Relaxed point defects in Ga2GeMgO6 (R3)

Each is one defect in a periodic cell, named by the atoms that it adds and removes. Nearby atoms may have rearranged, and its site needn't be the most stable one. Unless it was free, the lattice is the bulk crystal's, which may come from another functional.

F in place of one O atom (FGa16Ge8Mg8O47, charge -1), loosely relaxed in r2SCAN:
80
Lattice="-4.9746 -8.6162 0 -9.9492 0 0 -4.9746 -2.8721 -8.9651" pbc="T T T"
Ga -14.922 -8.635 -8.655
Ga -12.443 -4.291 -8.652
Ga -7.469 -4.318 -8.659
Ga -9.949 -8.616 -8.606
O -16.653 -8.751 -7.863
O -11.472 -5.745 -7.873
O -9.22 -4.413 -7.855
O -6.704 -2.741 -7.866
O -13.917 -10.064 -7.813
O -8.946 -10.072 -7.821
O -11.689 -8.717 -7.771
O -14.202 -7.03 -7.837
O -9.186 -7.02 -7.812
O -6.49 -5.78 -7.842
O -14.201 -4.454 -7.831
O -11.647 -2.728 -7.834
Ga -12.514 -7.137 -7.017
Ga -9.932 -2.854 -6.967
Ga -4.982 -2.9 -6.978
Ga -7.438 -7.221 -6.94
Mg -9.876 -5.642 -6.392
Mg -17.368 -10.106 -6.338
Mg -12.415 -10.064 -6.306
Mg -14.94 -5.75 -6.326
F -11.092 -6.883 -5.671
O -10.611 -10.373 -5.599
O -8.063 -8.456 -5.56
O -15.533 -10.123 -5.535
O -13.243 -8.41 -5.5
O -15.829 -7.275 -5.488
O -13.159 -5.82 -5.484
O -8.116 -5.828 -5.509
O -5.84 -4.219 -5.49
O -10.803 -4.111 -5.533
O -13.381 -3.034 -5.532
O -8.432 -3.014 -5.527
Ge -9.872 -8.707 -4.789
Ge -12.432 -4.336 -4.65
Ge -14.913 -8.616 -4.632
Ge -7.455 -4.329 -4.628
Ga -9.946 -2.879 -4.163
Ga -4.973 -2.918 -4.168
Ga -12.476 -7.209 -4.07
Ga -7.457 -7.197 -4.133
O -11.655 -5.613 -3.364
O -11.691 -3.019 -3.351
O -6.453 -8.656 -3.33
O -14.218 -7.316 -3.302
O -6.695 -5.601 -3.317
O -8.957 -4.315 -3.344
O -3.977 -4.347 -3.328
O -6.732 -3.015 -3.336
O -4.187 -1.36 -3.345
O -9.199 -1.3 -3.35
O -11.586 -8.605 -3.203
O -9.089 -7.235 -3.196
Ga -9.922 -5.746 -2.483
Ga -4.985 -5.744 -2.467
Ga -2.494 -1.452 -2.501
Ga -7.485 -1.448 -2.477
Mg -9.958 -8.608 -1.934
Mg -14.942 -8.618 -1.825
Mg -12.434 -4.319 -1.847
Mg -7.459 -4.309 -1.837
O -10.599 -4.386 -1.058
O -13.14 -8.69 -0.972
O -8.127 -8.7 -1.038
O -10.801 -6.999 -1.032
O -5.836 -6.99 -1.007
O -13.419 -5.861 -1.032
O -8.411 -5.82 -0.958
O -5.628 -4.389 -1.026
O -8.333 -2.692 -1.041
O -3.344 -2.708 -1.029
O -10.933 -1.57 -1.045
O -5.951 -1.55 -1.048
Ge -12.435 -7.179 -0.164
Ge -7.467 -7.195 -0.157
Ge -9.964 -2.881 -0.172
Ge -4.986 -2.869 -0.187
